Relaxed surfaces of CdSnGa3P5 (P1)

Miller indices refer to the conventional cell with roughly a = 5.6 Å, b = 6.9 Å, c = 6.9 Å, alpha = 80.4°, beta = 65.9°, gamma = 65.9°. A slab's termination, or an adsorbate's site, needn't be the most stable one. Unless it was free, the lattice is the bulk crystal's, which may come from another functional.

A (101) slab (3 Cd, 9 Ga, 15 P and 3 Sn atoms), relaxed in r2SCAN+rVV10 with the first 12 atoms held:
30
Lattice="6.8449 0 0 -1.16 6.7693 0 0 0 28.1962" pbc="T T F"
Cd 3.45 2.939 11.523
P 5.803 2.063 11.932
Ga 4.559 6.529 12.427
P -0.037 5.734 12.638
Ga 0.027 3.492 13.483
P 2.256 2.779 13.762
Sn 2.297 0.357 14.408
P 3.489 6.285 14.52
Ga 3.456 4.069 15.324
P 5.703 3.412 15.509
Cd 5.749 1.002 16.264
P 1.257 0.127 16.674
P 2.279 4.318 7.47
P 5.434 1.297 7.707
Ga 3.429 2.402 8.269
Ga 3.594 5.995 8.554
P 0.429 4.606 8.725
Sn -0.045 2.284 9.634
P 2.223 1.304 9.863
Ga 1.2 5.818 10.619
P 3.504 5.347 10.771
Ga 0.008 4.586 17.159
P 2.275 3.825 17.366
Ga 2.37 1.608 18.224
P 4.559 0.719 18.506
P 5.665 4.286 19.259
Sn 3.149 5.083 19.466
Ga 6.111 2.013 19.578
Cd 0.313 5.963 20.322
P 1.376 1.662 20.391

A (232) slab (6 Cd, 18 Ga, 30 P and 6 Sn atoms), relaxed in r2SCAN+rVV10 with the first 20 atoms held:
60
Lattice="6.8679 0 0 2.289 16.1633 0 0 0 24.5019" pbc="T T F"
P 4.501 5.67 11.148
Ga 6.806 0.017 11.195
P 6.746 2.38 11.224
Ga 4.568 3.28 11.247
P 2.4 8.899 11.207
Cd 6.884 9.736 11.248
Sn 4.534 13.021 11.234
Ga 2.281 6.563 11.271
P 6.929 12.278 11.253
P 4.483 15.521 11.374
P 7.931 15.378 13.128
P 3.541 2.444 13.187
Cd 1.158 3.28 13.228
P 1.202 5.823 13.232
Sn 5.675 6.566 13.214
Ga 3.368 9.725 13.174
P 3.308 12.087 13.203
Ga 7.998 12.988 13.226
Ga 3.422 0.108 13.251
P 5.624 9.065 13.353
P 4.523 15.383 6.872
P 4.892 5.691 7.045
P 6.925 2.433 7.098
P 2.445 9.199 7.093
P 6.865 12.4 7.246
Cd 2.65 6.698 7.59
Ga 0.325 0.165 7.709
Ga 4.925 3.514 7.717
Sn 7.088 9.977 7.725
Ga 4.74 13.28 7.704
Ga 5.655 6.402 9.138
Cd 5.636 16.139 9.106
Sn 1.11 3.312 9.22
P 5.546 8.799 9.23
Ga 3.372 9.715 9.208
P 3.345 12.122 9.195
P 3.493 2.518 9.27
Ga 7.996 13.038 9.264
P 8.063 15.364 9.257
P 1.066 5.818 9.367
P 2.187 8.897 15.11
P 6.89 12.13 15.121
Sn 6.808 0.139 15.223
Ga 4.491 3.285 15.205
P 4.461 5.655 15.21
P 4.596 15.455 15.195
P 6.76 2.624 15.344
Ga 2.246 6.482 15.273
Ga 6.828 9.771 15.297
Cd 4.484 12.924 15.352
Ga 3.685 0.37 16.697
Ga 1.487 3.555 16.748
Ga 8.193 13.158 16.705
Sn 3.652 10.064 16.801
Cd 6.036 6.745 16.88
P 3.527 2.582 17.273
P 1.434 5.768 17.34
P 7.965 15.424 17.302
P 5.884 9.242 17.404
P 3.272 12.34 17.634

A (2-10) slab (6 Cd, 18 Ga, 30 P and 6 Sn atoms), relaxed in r2SCAN+rVV10 with the first 20 atoms held:
60
Lattice="6.8658 0 0 2.2997 16.1571 0 0 0 24.5283" pbc="T T F"
Cd 1.179 3.207 11.228
P 5.61 3.942 11.241
P 8.075 10.546 11.151
Sn 5.734 6.438 11.307
P 3.338 7.275 11.262
Ga 3.379 9.669 11.257
Ga 8.036 12.892 11.252
P 5.851 13.765 11.299
Ga 5.79 16.122 11.292
P 1.235 0.669 11.397
P 4.639 0.842 13.132
Ga 4.6 3.188 13.233
Cd 6.908 9.659 13.209
P 4.474 10.395 13.221
P 2.202 13.728 13.243
Ga 9.108 16.122 13.237
P 2.415 4.061 13.28
Ga 2.354 6.417 13.272
Sn 4.598 12.891 13.287
P 6.965 7.122 13.377
P 5.749 13.789 6.878
P 5.687 3.69 7.139
P 3.132 7.121 7.068
P 1.18 0.753 7.204
P 7.768 10.512 7.188
Cd 5.428 6.142 7.595
Sn 3.093 9.453 7.727
Ga 7.616 12.8 7.736
Ga 5.526 15.899 7.734
Ga 0.905 3.025 7.79
Cd 4.693 12.971 9.108
Ga 4.608 3.263 9.164
P 2.402 4.101 9.157
Ga 2.305 6.46 9.217
P 4.505 0.854 9.336
P 6.962 7.299 9.275
Ga 6.921 9.659 9.28
P 2.238 13.647 9.293
Sn 2.319 16.145 9.295
P 4.674 10.425 9.391
P 3.505 7.276 15.138
P 1.125 0.687 15.15
P 5.654 4.025 15.227
Ga 3.463 9.611 15.231
Sn 1.191 3.196 15.331
Ga 5.7 6.428 15.273
P 8.163 10.538 15.266
Ga 8.088 12.893 15.305
P 5.844 13.655 15.346
Cd 3.605 0.067 15.37
Ga 4.256 12.685 16.718
Ga 4.358 2.858 16.837
Sn 6.569 9.44 16.784
Ga 8.889 15.975 16.771
Cd 2.062 6.161 16.884
P 4.359 10.431 17.306
P 2.247 13.685 17.272
P 6.601 7.077 17.382
P 2.298 3.713 17.508
P 4.695 0.746 17.637

A (013) slab (6 Cd, 18 Ga, 30 P and 6 Sn atoms), relaxed in r2SCAN+rVV10 with the first 20 atoms held:
60
Lattice="5.6145 0 0 -0.0081 19.7629 0 0 0 24.4735" pbc="T T F"
P 4.386 11.825 11.249
Sn 2.819 13.777 11.223
P 4.167 15.881 11.15
Ga 2.754 17.776 11.188
P 4.128 19.736 11.151
Ga 2.794 1.952 11.258
P 4.097 3.904 11.343
Ga 2.838 5.874 11.272
P 4.233 7.774 11.323
Cd 2.775 9.857 11.283
P 1.365 2.041 13.13
P 1.325 5.896 13.131
Ga 5.566 3.935 13.168
Ga 5.598 7.874 13.238
P 1.575 17.747 13.229
Sn 0.008 19.699 13.203
P 1.286 9.826 13.323
Ga 0.027 11.796 13.253
P 1.422 13.696 13.303
Cd 5.579 15.779 13.263
P 4.215 4.077 6.859
P 4.588 0.036 7.095
P 4.236 7.914 7.112
P 4.452 15.611 7.086
P 4.267 11.812 7.216
Cd 3.175 17.722 7.63
Sn 3.205 1.97 7.656
Ga 3.144 5.929 7.689
Ga 3.209 13.818 7.734
Ga 3.143 9.884 7.786
Cd 5.48 3.905 9.184
Sn 0.006 7.874 9.225
P 1.333 9.982 9.185
Ga 5.576 11.9 9.174
P 1.331 13.835 9.177
Ga 5.522 15.806 9.163
Ga -0.002 19.676 9.227
P 1.5 5.865 9.298
P 1.29 17.726 9.321
P 1.388 1.862 9.355
P 4.164 7.966 15.148
P 4.102 11.81 15.096
P 4.343 3.872 15.174
Ga 2.706 9.833 15.214
Ga 2.792 13.792 15.24
Sn 2.801 5.856 15.251
P 4.06 15.753 15.302
Ga 2.793 17.737 15.285
P 4.185 19.638 15.27
Cd 2.685 1.93 15.379
Ga 0.297 15.872 16.633
Ga 0.41 3.792 16.802
Sn 0.362 11.83 16.757
Ga 0.344 19.714 16.774
Cd 0.387 7.81 16.89
P 1.504 13.949 17.268
P 1.489 17.747 17.258
P 1.621 5.677 17.438
P 1.739 9.925 17.397
P 1.33 1.85 17.583

A (03-1) slab (6 Cd, 18 Ga, 30 P and 6 Sn atoms), relaxed in r2SCAN+rVV10 with the first 20 atoms held:
60
Lattice="5.6145 0 0 0.0113 19.8009 0 0 0 24.463" pbc="T T F"
P 4.244 9.848 11.143
P 4.102 1.908 11.225
Cd 5.591 3.949 11.249
Ga 5.609 7.933 11.249
Sn 0.026 11.929 11.216
P 4.146 13.981 11.246
Ga 0.044 15.839 11.219
P 4.404 17.843 11.241
Ga 5.571 0.083 11.262
P 4.18 6.062 11.344
P 1.439 15.795 13.119
P 1.33 0.127 13.223
Ga 2.843 1.985 13.195
P 1.588 3.989 13.217
Ga 2.766 6.03 13.238
P 1.297 7.855 13.201
Cd 2.786 9.896 13.225
Ga 2.804 13.881 13.225
Sn 2.836 17.876 13.193
P 1.375 12.009 13.32
P 4.233 17.744 6.85
P 4.241 5.937 7.14
P 3.952 9.742 7.079
P 3.91 14.036 7.121
P 4.007 2.074 7.184
Cd 5.192 11.916 7.57
Ga 5.218 7.987 7.747
Ga 5.23 15.799 7.719
Sn 5.283 19.772 7.666
Ga 5.271 3.947 7.788
Cd 2.892 17.773 9.141
P 1.471 3.903 9.176
Sn 2.814 6.011 9.219
Ga 2.898 9.938 9.157
P 1.559 11.893 9.209
Ga 2.821 13.904 9.184
Ga 2.813 1.972 9.26
P 1.358 8.059 9.302
P 1.345 15.768 9.264
P 1.43 0.076 9.382
P 4.237 1.932 15.127
Sn 0.066 3.976 15.243
P 4.172 6.053 15.166
Ga 0.035 7.907 15.191
P 4.451 9.938 15.193
Ga 5.592 12.015 15.233
P 4.165 13.855 15.152
Ga 0.012 0.018 15.285
P 4.19 17.93 15.29
Cd 0.099 15.877 15.364
Sn 2.49 10.011 16.648
Ga 2.423 5.969 16.707
Ga 2.484 13.995 16.72
Ga 2.37 17.816 16.789
Cd 2.401 1.924 16.889
P 1.273 7.924 17.244
P 1.241 12.051 17.271
P 1.094 19.652 17.346
P 1.24 4.156 17.448
P 1.477 15.84 17.564

A (10-1) slab (8 Cd, 24 Ga, 40 P and 8 Sn atoms), relaxed in r2SCAN+rVV10 with the first 22 atoms held:
80
Lattice="10.4844 0 0 4.4465 12.9475 0 0 0 27.3953" pbc="T T F"
Ga 4.428 0.874 12.842
Ga 0.786 2.112 12.818
Sn 7.496 3.439 12.849
Ga 3.72 4.716 12.804
Cd 10.456 6.01 12.774
Ga 6.652 7.348 12.842
Ga 3.009 8.586 12.818
Sn 9.72 9.913 12.849
Ga 5.943 11.19 12.804
Cd 12.679 12.484 12.774
P 2.976 2.596 13.486
P 5.199 9.069 13.486
P 2.341 6.458 13.581
P 4.564 12.932 13.581
P 6.602 1.26 13.687
P 9.82 3.741 13.731
P 5.893 5.231 13.664
P 8.825 7.734 13.687
P 12.043 10.214 13.731
P 8.116 11.705 13.664
Cd 2.979 2.545 16.011
Cd 5.202 9.019 16.011
P 9.355 2.66 7.227
P 8.908 4.845 7.226
P 11.016 4.134 7.269
Sn 4.5 6.84 9.03
Sn 2.163 0.531 9.06
Ga 9.152 1.969 9.499
Ga 8.338 5.539 9.481
Ga 11.806 4.316 9.555
Cd 5.171 3.066 9.996
Cd 7.289 9.395 9.999
Ga 11.282 8.199 10.091
Ga 14.097 10.871 10.128
Ga 10.53 12.164 10.076
P 12.736 12.696 10.051
P 10.464 6.117 10.278
P 9.787 9.963 10.271
P 4.418 0.72 10.448
P 7.608 3.479 10.371
P 3.501 4.859 10.37
P 6.721 7.041 10.407
P 3.02 8.653 10.409
P 5.833 11.368 10.415
P 0.76 2.212 10.501
Ga 9.649 3.866 16.042
Ga 5.966 5.101 16.019
Ga 6.684 1.266 16.062
Sn 12.671 6.517 16.092
Ga 8.955 7.775 16.108
Ga 11.883 10.387 16.126
Ga 8.25 11.521 16.089
Sn 4.456 12.831 16.086
P 11.82 4.277 16.837
P 8.168 5.543 16.796
P 10.404 12.099 16.792
P 2.364 0.271 16.926
P 8.893 1.754 16.898
P 7.534 9.448 16.881
P 5.407 3.032 16.995
P 4.513 6.72 16.971
P 11.113 8.278 16.96
P 14.045 10.715 17.031
Sn 7.232 3.664 18.702
Ga 11.386 4.241 19.114
Ga 1.709 0.223 19.169
Ga 4.579 7.507 19.17
Ga 9.279 1.238 19.268
Cd 10.774 11.607 19.282
Ga 11.271 8.154 19.416
Sn 7.518 9.506 19.456
Ga 14.167 10.874 19.497
Cd 8.584 6.189 19.644
P 0.751 2.139 20.118
P 13.436 8.733 20.196
P 10.915 6.011 20.427
P 6.506 7.344 20.393
P 5.9 11.251 20.359
P 9.777 9.668 20.483
P 12.765 12.548 20.453

A (102) slab (4 Cd, 12 Ga, 20 P and 4 Sn atoms), relaxed in r2SCAN+rVV10 with the first 15 atoms held:
40
Lattice="6.8449 0 0 3.3851 9.9133 0 0 0 27.0279" pbc="T T F"
Ga 3.412 7.513 11.116
P 10.193 9.886 11.446
Ga 4.559 0.772 11.641
P 4.642 3.031 12.308
Cd 2.29 3.996 12.367
P 2.243 6.474 12.856
Ga 6.841 7.139 13.008
P 6.874 9.469 13.362
Sn 1.137 0.349 13.666
P 1.096 2.785 14.258
Ga 5.712 3.544 14.354
P 5.648 5.917 14.684
Ga 3.399 6.716 14.879
P 3.482 8.976 15.546
Cd 4.589 0.027 15.605
P 6.943 0.837 7.596
Sn 4.211 8.297 7.661
P 4.707 3.983 8.092
Ga 4.902 1.653 8.328
Ga 2.661 4.708 8.877
P 9.238 7.014 8.952
Cd 6.886 7.92 9.125
P 3.392 0.482 9.587
Ga 1.123 1.172 9.704
P 8.031 3.487 10.123
Sn 5.686 4.312 10.425
P 5.643 6.746 10.988
P 4.587 2.499 16.026
Ga 2.33 3.095 16.259
P 2.335 5.457 16.603
Sn 6.798 6.152 16.977
P 6.655 8.61 17.374
Ga 4.513 9.563 17.664
P 1.683 1.904 18.184
Ga 4.96 3.144 18.233
Cd 3.599 6.444 18.643
Ga 8.085 9.591 18.877
P 5.8 5.106 19.015
P 3.529 1.697 19.415
P 3.287 8.784 19.51

A (111) slab (3 Cd, 9 Ga, 15 P and 3 Sn atoms), relaxed in r2SCAN+rVV10 with the first 10 atoms held:
30
Lattice="6.8478 0 0 1.1443 6.7719 0 0 0 27.8443" pbc="T T F"
P 1.024 3.375 11.928
Sn 6.766 1.134 12.128
P 4.442 1.475 12.994
Ga 4.537 6.136 13.017
P 2.308 6.452 13.736
Ga 1.103 4.446 14.023
P 5.659 4.766 14.629
Ga 4.482 2.713 15.008
P 2.281 3.206 15.632
Cd 1.107 0.987 15.916
Sn 2.494 3.207 7.023
P 4.538 4.786 7.379
P 6.309 3.689 8.185
P 3.288 1.566 8.841
Ga 5.574 1.606 8.862
Ga 3.603 6.171 9.172
P 1.183 6.664 9.837
Ga 6.715 4.677 10.306
P 4.551 5.099 10.993
Cd 3.374 2.848 11.109
P 5.57 1.451 16.679
Sn 5.597 5.992 16.842
Ga 2.288 4.139 17.799
P 3.286 6.314 17.779
P 6.811 4.398 18.378
Ga 5.475 2.449 18.842
Ga 1.921 1.259 19.372
P 3.335 3.043 19.608
Cd 7.242 6.111 20.032
P 6.822 1.55 20.605

A (11-1) slab (8 Cd, 24 Ga, 40 P and 8 Sn atoms), relaxed in r2SCAN+rVV10 with the first 30 atoms held:
80
Lattice="10.4688 0 0 -4.4256 12.9609 0 0 0 27.3342" pbc="T T F"
P 8.28 2.955 11.465
P 6.067 9.435 11.465
Cd 8.249 0.421 11.675
Cd 6.036 6.901 11.675
P 3.72 6.05 12.289
P 1.507 12.531 12.289
Ga 3.702 3.689 12.381
Ga 1.489 10.169 12.381
P 1.523 2.894 12.708
P -0.69 9.374 12.708
Ga 1.534 0.572 12.997
Ga -0.679 7.052 12.997
P 7.612 6.35 13.594
P 5.399 12.831 13.594
Sn 7.485 3.851 13.667
Sn 5.272 10.331 13.667
P 5.145 2.997 14.161
P 2.933 9.477 14.161
Ga 5.249 0.61 14.291
Ga 3.036 7.09 14.291
P 0.819 6.417 14.703
P -1.394 12.897 14.703
Cd 0.788 3.883 14.913
Cd -1.425 10.364 14.913
P 8.941 3.032 15.527
P 6.728 9.513 15.527
Ga 8.923 0.671 15.619
Ga 6.71 7.151 15.619
P 4.531 6.356 15.947
P 2.318 12.836 15.947
P 7.208 2.599 7.573
Sn -1.154 4.018 7.676
P 6.292 9.127 7.917
P 3.122 6.343 7.976
P 0.619 12.595 8.026
Ga 7.226 0.415 8.262
Ga 5.323 7.043 8.339
Cd 3.019 3.926 8.701
Cd 0.476 10.181 8.731
P 0.719 2.732 8.897
P -2.065 9.04 8.861
P 4.568 12.356 9.334
Ga 0.511 0.513 9.499
P 6.799 5.729 9.476
Ga -1.711 6.859 9.55
Ga 6.753 3.404 9.75
Ga 4.756 10.021 9.653
P 2.421 9.408 10.238
Sn 2.382 6.905 10.336
Sn 4.48 0.337 10.376
P 4.567 2.842 10.352
P 0.012 6.049 10.88
P -2.301 12.478 10.88
Ga 0.04 3.633 11.053
Ga -2.218 10.066 11.055
Ga 4.61 4.065 16.289
Ga 2.381 10.496 16.298
P 2.413 3.268 16.81
P 0.167 9.777 16.81
Sn 2.28 0.767 16.999
Sn 0.171 7.293 16.996
P -2.164 6.4 17.189
P 5.956 12.845 17.331
Ga 8.228 4.055 17.562
Ga 5.956 10.433 17.624
P 3.77 9.734 18.032
P 5.982 3.794 18.186
Cd 3.768 7.078 18.312
Cd 5.882 0.967 18.375
Ga 1.075 4.272 18.421
Ga -1.175 10.642 18.522
Ga 7.057 7.275 18.937
Ga 9.298 1.093 19.029
P 1.372 6.482 18.987
P -0.899 12.914 18.967
P -0.826 3.367 19.327
P -3.112 9.607 19.369
P 5.582 5.575 19.57
Sn 2.285 10.969 19.806
P 7.565 0.325 20.26
